Relaxed structures from a DFT study of gaseous GeF4(NHMe2); name: (dimethylamine)tetrafluorogermanium

They can include metastable forms and fragments. An ion may have rearranged or come apart. Learned potentials proposed many of the starting structures.

The neutral form of GeF4(NHMe2) (2 C, 4 F, 1 Ge, 7 H and 1 N atoms, singlet), relaxed in ωB97X-D3(BJ):
15
pbc="F F F"
Ge -0.911 0.149 1.449
F 0.139 -1.216 1.678
F -2.382 -0.018 0.54
F -1.65 0.038 3.009
F -0.318 1.769 1.649
C 1.445 0.571 -0.354
N -0.003 0.274 -0.435
C -0.266 -0.915 -1.275
H 1.595 1.489 0.226
H 1.869 0.69 -1.363
H 1.943 -0.264 0.155
H -0.472 1.074 -0.854
H 0.19 -1.789 -0.793
H -1.349 -1.071 -1.355
H 0.168 -0.781 -2.278

The cation of GeF4(NHMe2) (2 C, 4 F, 1 Ge, 7 H and 1 N atoms, charge +1, doublet), relaxed in ωB97X-D3(BJ):
15
pbc="F F F"
Ge 1.173 0.318 3.185
F 2.539 -0.656 3.338
F -0.115 -0.23 4.124
F 0.654 0.183 1.536
F 1.51 1.948 3.449
C 0.506 0.015 -2.23
N -0.37 -0.107 -1.104
C -1.778 -0.364 -1.169
H 0.929 1.039 -2.237
H -0.027 -0.188 -3.166
H 1.358 -0.676 -2.097
H 0.042 0.005 -0.169
H -2.312 0.453 -0.648
H -1.995 -1.291 -0.605
H -2.113 -0.452 -2.209

The anion of GeF4(NHMe2) (2 C, 4 F, 1 Ge, 7 H and 1 N atoms, charge -1, doublet), relaxed in ωB97X-D3(BJ):
15
pbc="F F F"
Ge -0.466 -2.291 -1.395
F -1.018 -0.781 -2.14
F 0.195 -3.006 -2.949
F -1.359 -1.949 0.19
F 1.114 -1.809 -0.757
C 0.192 0.486 1.808
N -0.573 1.031 0.696
C 0.289 1.626 -0.315
H 0.681 1.307 2.363
H -0.486 -0.038 2.501
H 0.973 -0.234 1.489
H -1.086 0.265 0.272
H 0.775 2.53 0.096
H 1.081 0.938 -0.674
H -0.313 1.925 -1.186

The neutral form of GeF3(NHMe2) (2 C, 3 F, 1 Ge, 7 H and 1 N atoms, doublet), relaxed in ωB97X-D3(BJ):
14
pbc="F F F"
Ge 1.111 -0.058 -1.516
F 2.213 -0.505 -2.818
F -0.222 0.586 -2.46
F 1.922 1.379 -0.917
C -1.465 -0.576 0.128
N -0.246 0.235 0.238
C 0.471 0.061 1.506
H -1.954 -0.362 -0.831
H -1.188 -1.64 0.156
H -2.162 -0.367 0.956
H -0.464 1.218 0.091
H -0.176 0.289 2.369
H 1.349 0.721 1.516
H 0.81 -0.983 1.583

The cation of GeF3(NHMe2) (2 C, 3 F, 1 Ge, 7 H and 1 N atoms, charge +1, singlet), relaxed in ωB97X-D3(BJ):
14
pbc="F F F"
Ge -0.616 -0.553 1.477
F 0.617 -0.858 2.585
F -1.814 0.472 2.073
F -1.23 -1.951 0.764
C 1.362 -0.378 -0.535
N 0.206 0.404 0.031
C -0.819 0.757 -1.014
H 2.093 -0.57 0.261
H 1.823 0.209 -1.34
H 0.979 -1.326 -0.936
H 0.576 1.277 0.418
H -1.232 -0.173 -1.426
H -0.328 1.334 -1.808
H -1.616 1.355 -0.551

The anion of GeF3(NHMe2) (2 C, 3 F, 1 Ge, 7 H and 1 N atoms, charge -1, singlet), relaxed in ωB97X-D3(BJ):
14
pbc="F F F"
Ge -2.494 -0.283 1.738
F -1.676 1.281 1.297
F -0.932 -1.163 2.088
F -2.586 -0.89 0.025
C 1.564 0.234 0.388
N 0.762 -0.623 -0.473
C 0.116 0.134 -1.535
H 1.956 -0.355 1.232
H 0.992 1.087 0.806
H 2.426 0.634 -0.18
H 0.039 -1.042 0.105
H 0.881 0.517 -2.238
H -0.478 0.991 -1.159
H -0.568 -0.523 -2.093
